Relaxed structures from a DFT study of one Al atom on free-standing monolayer 1T-HfS2 with one S vacancy in the upper face

They can include metastable forms and reference structures, such as a clean host or a free molecule. Learned potentials proposed many of the starting structures, and made any amorphous part.

A slab (AlHf16S31, net moment 1 μB), relaxed in r2SCAN+rVV10:
48
Lattice="14.5334 0 0 -7.2667 12.5863 0 0 0 17" pbc="T T F"
S -0.002 2.161 6.677
S 3.733 2.191 6.829
S 10.796 2.191 6.83
S 1.876 5.284 6.85
S -5.507 11.517 6.833
S 5.503 11.517 6.833
S -1.881 5.284 6.85
S 7.264 8.245 6.883
S -3.678 8.371 6.929
S -0.002 8.412 6.895
S 3.673 8.371 6.929
S -1.824 11.569 6.903
S 1.82 11.569 6.903
S 7.265 2.122 6.974
S 5.471 5.245 6.972
S 9.059 5.245 6.972
Hf 1.895 1.11 7.991
Hf 12.634 1.11 7.991
Hf 7.265 10.256 8.137
Hf -0.002 4.237 8.16
Hf -1.805 7.344 8.322
Hf 1.8 7.344 8.322
Hf -3.62 10.48 8.321
Hf -0.002 10.494 8.329
Hf 3.615 10.48 8.32
Hf 5.464 1.054 8.393
Hf 9.065 1.054 8.394
Hf 3.638 4.213 8.377
Hf 10.891 4.213 8.377
Hf 5.406 7.277 8.447
Hf 9.123 7.277 8.447
Hf 7.264 4.19 8.486
S 3.474 0.051 9.671
S 11.055 0.051 9.671
S -1.709 3.057 9.734
S 1.705 3.057 9.734
S -0.002 6.248 9.729
S -3.582 6.293 9.835
S 3.578 6.293 9.835
S -1.835 9.46 9.776
S 1.831 9.46 9.776
S 5.514 9.515 9.752
S 9.015 9.515 9.752
S -0.002 12.584 9.814
S 5.398 3.127 9.86
S 9.131 3.127 9.86
S 7.264 6.3 9.89
Al -0.002 1.463 10.323

A slab (AlHf16S31, net moment 1 μB), relaxed in r2SCAN+rVV10:
48
Lattice="14.5334 0 0 -7.2667 12.5863 0 0 0 17" pbc="T T F"
S 7.268 8.123 6.726
S -5.356 11.621 6.713
S 5.354 11.623 6.718
S -1.77 11.6 6.941
S 1.77 11.602 6.935
S -0.003 2.075 6.96
S 3.713 2.158 6.952
S 10.821 2.157 6.957
S -1.842 5.223 7.013
S 1.838 5.223 7.013
S 5.454 5.189 7.027
S 9.083 5.19 7.034
S -3.634 8.357 6.954
S -0.002 8.383 6.968
S 3.632 8.36 6.954
S 7.267 2.116 7.075
Hf 7.264 10.363 7.636
Hf 1.941 1.113 8.21
Hf 12.59 1.108 8.213
Hf -3.585 10.494 8.268
Hf 3.575 10.496 8.267
Hf -0.003 4.197 8.429
Hf -1.814 7.34 8.419
Hf 1.806 7.339 8.414
Hf 5.456 7.303 8.374
Hf 9.075 7.306 8.381
Hf -0.004 10.466 8.408
Hf 5.486 1.039 8.497
Hf 9.046 1.039 8.498
Hf 3.644 4.229 8.517
Hf 10.89 4.227 8.523
Hf 7.27 4.186 8.565
S 5.64 9.646 9.6
S 8.887 9.647 9.6
S 1.786 3.027 9.837
S 12.743 3.028 9.839
S -1.88 9.473 9.825
S 1.871 9.471 9.819
S 3.74 12.55 9.778
S -3.748 12.552 9.773
S -0.003 6.286 9.861
S 3.657 6.347 9.889
S 10.866 6.346 9.896
S 7.261 6.367 9.875
S -0.006 12.554 9.925
S 5.431 3.126 9.962
S 9.093 3.125 9.97
Al 7.258 11.377 10.287

A slab (AlHf16S31, net moment 1 μB), relaxed in r2SCAN+rVV10:
48
Lattice="14.5334 0 0 -7.2667 12.5863 0 0 0 17" pbc="T T F"
S 10.745 2.185 6.16
S 3.775 2.199 6.277
S 7.249 8.218 6.274
S 0.014 2.037 6.43
S 7.235 2.143 6.405
S 5.455 5.239 6.445
S 9.028 5.245 6.399
S -1.79 5.255 6.365
S 1.842 5.262 6.441
S -3.632 8.382 6.418
S 0.019 8.378 6.419
S 3.63 8.357 6.445
S -1.81 11.541 6.415
S 1.82 11.512 6.363
S -5.513 11.574 6.44
S 5.507 11.557 6.423
Hf 12.443 1.209 7.47
Hf 2.084 1.206 7.59
Hf 7.265 10.178 7.587
Hf 10.872 4.29 7.75
Hf 8.988 1.027 7.752
Hf 0.028 4.23 7.82
Hf -1.817 7.351 7.843
Hf 3.614 10.446 7.817
Hf -3.627 10.485 7.846
Hf -0.008 10.482 7.84
Hf 5.516 1.044 7.882
Hf 7.23 4.217 7.905
Hf 3.666 4.254 7.936
Hf 1.803 7.349 7.898
Hf 5.415 7.283 7.933
Hf 9.121 7.284 7.878
S 3.568 0.041 9.218
S 10.97 0.098 9.184
S 12.666 3.035 9.19
S 1.791 3.061 9.236
S 5.512 9.507 9.232
S 9.014 9.477 9.219
S 7.301 0.018 9.329
S 5.462 3.14 9.341
S 9.142 3.113 9.298
S -0.021 6.261 9.306
S 7.279 6.289 9.335
S 10.904 6.259 9.329
S -1.831 9.449 9.302
S 1.835 9.475 9.31
S 3.622 6.302 9.411
Al 10.887 2.104 10.84

A slab (AlHf16S31, net moment 1 μB), relaxed in r2SCAN+rVV10:
48
Lattice="14.5334 0 0 -7.2667 12.5863 0 0 0 17" pbc="T T F"
S -5.423 11.521 6.671
S -0.076 2.077 6.834
S 3.732 2.154 6.827
S -3.659 8.335 6.848
S 7.268 8.277 6.827
S -1.781 11.587 6.847
S 5.431 11.613 6.834
S 10.744 2.187 6.88
S -1.883 5.234 6.927
S 1.811 5.241 6.901
S -0.01 8.396 6.891
S 3.633 8.397 6.902
S 1.792 11.6 6.928
S 7.247 2.134 6.972
S 5.441 5.249 6.974
S 9.042 5.242 6.971
Hf 1.876 1.101 7.988
Hf 7.251 10.41 7.99
Hf 12.485 1.183 8.137
Hf -3.628 10.486 8.157
Hf -0.029 4.233 8.321
Hf -1.836 7.37 8.319
Hf 1.793 7.356 8.33
Hf -0.034 10.491 8.319
Hf 3.587 10.496 8.321
Hf 5.438 1.062 8.374
Hf 8.977 1.061 8.445
Hf 3.615 4.223 8.391
Hf 10.835 4.282 8.445
Hf 5.417 7.344 8.391
Hf 9.067 7.344 8.374
Hf 7.231 4.215 8.486
S 1.752 3.001 9.669
S -1.886 9.48 9.726
S -5.503 9.6 9.733
S 5.543 9.568 9.67
S -3.799 12.552 9.732
S 10.967 0.037 9.752
S 12.719 3.069 9.753
S -0.021 6.287 9.776
S 3.604 6.311 9.813
S -3.637 6.358 9.833
S 1.812 9.461 9.776
S -0.058 12.558 9.833
S 5.378 3.13 9.858
S 9.062 3.159 9.886
S 7.245 6.364 9.857
Al -6.033 11.876 10.329

A slab (AlHf16S31, net moment 1 μB), relaxed in r2SCAN+rVV10:
48
Lattice="14.5334 0 0 -7.2667 12.5863 0 0 0 17" pbc="T T F"
Al -0.004 4.28 6.228
S 3.757 2.194 7.647
S 10.772 2.194 7.646
S 7.265 8.214 7.646
S 7.265 2.121 7.802
S 5.445 5.22 7.812
S 9.085 5.221 7.814
S -3.618 8.366 7.809
S -0.002 8.361 7.798
S 3.614 8.367 7.809
S -1.814 11.541 7.772
S 1.81 11.54 7.771
S -5.523 11.605 7.828
S 5.519 11.605 7.828
S -0.002 2.129 7.859
S -1.752 5.207 7.867
S 1.748 5.206 7.866
Hf 2.09 1.209 8.996
Hf 12.439 1.209 8.995
Hf 7.264 10.174 8.958
Hf 5.521 1.042 9.249
Hf 9.01 1.043 9.248
Hf -3.622 10.491 9.208
Hf -0.002 10.488 9.209
Hf 3.619 10.492 9.207
Hf 3.682 4.236 9.311
Hf 7.265 4.192 9.298
Hf 10.847 4.235 9.311
Hf 5.393 7.267 9.267
Hf 9.137 7.267 9.268
Hf -1.813 7.378 9.271
Hf 1.809 7.378 9.27
Hf -0.002 4.207 9.522
S 3.588 0.037 10.595
S 10.942 0.038 10.594
S 5.522 9.485 10.588
S 9.007 9.485 10.588
S 1.848 3.022 10.707
S 12.681 3.022 10.705
S 5.456 3.131 10.72
S 9.073 3.131 10.721
S 7.264 6.302 10.687
S -1.838 9.478 10.69
S 1.834 9.478 10.688
S -0.002 12.585 10.727
S -3.631 6.304 10.761
S -0.002 6.343 10.772
S 3.626 6.305 10.76

A slab (AlHf16S31, net moment 1 μB), relaxed in r2SCAN+rVV10:
48
Lattice="14.5334 0 0 -7.2667 12.5863 0 0 0 17" pbc="T T F"
Al 5.291 9.454 6.205
S 10.755 2.158 7.632
S 3.779 2.187 7.671
S 7.176 8.322 7.679
S -0.002 1.997 7.815
S 7.261 2.12 7.826
S -1.831 5.259 7.78
S 1.835 5.269 7.802
S 9.043 5.261 7.802
S -3.66 8.4 7.809
S 0.011 8.395 7.808
S 3.663 8.412 7.842
S -1.818 11.54 7.831
S 5.511 11.462 7.84
S 5.464 5.272 7.861
S 1.832 11.519 7.859
S -5.554 11.553 7.927
Hf 2.092 1.205 8.995
Hf 12.453 1.208 8.968
Hf -0.01 4.201 9.183
Hf 10.851 4.264 9.234
Hf -1.831 7.352 9.22
Hf 7.298 10.177 9.173
Hf 5.529 1.048 9.298
Hf 9.013 1.056 9.274
Hf 7.267 4.207 9.319
Hf 3.665 4.274 9.298
Hf 1.766 7.319 9.287
Hf 9.14 7.276 9.301
Hf -3.627 10.483 9.282
Hf -0.015 10.484 9.258
Hf 5.427 7.28 9.377
Hf 3.593 10.494 9.367
S 3.569 0.058 10.641
S 10.994 0.069 10.642
S 1.8 3.073 10.596
S 12.709 3.066 10.576
S 9.107 3.149 10.696
S 5.445 3.152 10.73
S -0.024 6.247 10.686
S -3.611 6.278 10.747
S -1.825 9.428 10.697
S 1.805 9.427 10.742
S 9.071 9.439 10.717
S 5.493 9.474 10.719
S 3.603 6.29 10.795
S 7.287 6.289 10.761
S 0.014 12.582 10.769

A slab (AlHf16S31, net moment 1 μB), relaxed in r2SCAN+rVV10:
48
Lattice="14.5334 0 0 -7.2667 12.5863 0 0 0 17" pbc="T T F"
Al 7.265 12.552 6.183
S 3.752 2.164 7.741
S 10.778 2.164 7.74
S -1.825 5.234 7.844
S 1.82 5.234 7.844
S 7.265 8.258 7.756
S -0.002 8.386 7.819
S -0.002 1.973 7.923
S 7.264 2.118 7.894
S 5.467 5.235 7.881
S 9.062 5.235 7.881
S -3.651 8.39 7.867
S 3.646 8.389 7.867
S -1.829 11.547 7.854
S 1.825 11.547 7.853
S -5.57 11.604 7.934
S 5.566 11.604 7.933
Hf 2.104 1.233 9.14
Hf 12.425 1.233 9.139
Hf 7.265 10.147 9.166
Hf -0.002 4.253 9.308
Hf 3.669 4.273 9.342
Hf 10.86 4.273 9.342
Hf -1.817 7.335 9.257
Hf 1.812 7.335 9.257
Hf -3.573 10.451 9.317
Hf -0.002 10.491 9.252
Hf 3.569 10.451 9.317
Hf 5.526 1.052 9.351
Hf 9.002 1.052 9.35
Hf 7.265 4.195 9.381
Hf 5.407 7.268 9.35
Hf 9.122 7.268 9.35
S 3.582 0.019 10.691
S 10.947 0.019 10.69
S 1.799 3.102 10.709
S 12.729 3.101 10.708
S -0.002 6.3 10.724
S -1.814 9.443 10.74
S 1.81 9.443 10.739
S 5.475 9.482 10.713
S 9.054 9.482 10.713
S 5.44 3.149 10.788
S 9.089 3.148 10.788
S -3.607 6.313 10.817
S 3.603 6.313 10.817
S 7.264 6.302 10.782
S -0.002 12.565 10.816

A slab (AlHf16S31, net moment 1 μB), relaxed in r2SCAN+rVV10:
48
Lattice="14.5334 0 0 -7.2667 12.5863 0 0 0 17" pbc="T T F"
Al 14.531 0.001 6.939
S -0.001 2.188 6.907
S -5.375 11.494 6.908
S 5.37 11.494 6.908
S 3.644 2.106 7.142
S 10.885 2.106 7.142
S -1.845 5.235 7.138
S 1.841 5.235 7.138
S -3.657 8.374 7.138
S -0.002 8.392 7.127
S 3.653 8.374 7.137
S 7.265 8.378 7.143
S -1.815 11.567 7.138
S 1.81 11.567 7.138
S 7.264 2.124 7.203
S 5.47 5.233 7.201
S 9.059 5.233 7.202
Hf 5.482 1.049 8.631
Hf 9.046 1.05 8.63
Hf 1.953 1.131 8.596
Hf 12.576 1.129 8.596
Hf 3.649 4.227 8.628
Hf 10.881 4.226 8.629
Hf -0.002 4.28 8.561
Hf -1.819 7.343 8.564
Hf 1.815 7.344 8.563
Hf 5.43 7.314 8.629
Hf 9.098 7.313 8.63
Hf 7.264 10.33 8.599
Hf -3.563 10.447 8.561
Hf 3.56 10.448 8.561
Hf -0.001 10.49 8.563
Hf 7.265 4.196 8.71
S -1.764 3.105 10.025
S 1.76 3.106 10.025
S -0.002 6.291 10.026
S -1.821 9.443 10.026
S 1.817 9.443 10.026
S -5.46 9.508 10.026
S 5.456 9.507 10.027
S -3.7 12.561 10.026
S 3.695 12.561 10.027
S 5.422 3.133 10.093
S 9.107 3.133 10.093
S -3.614 6.306 10.069
S 3.61 6.307 10.068
S 7.265 6.324 10.093
S -0.002 12.563 10.069
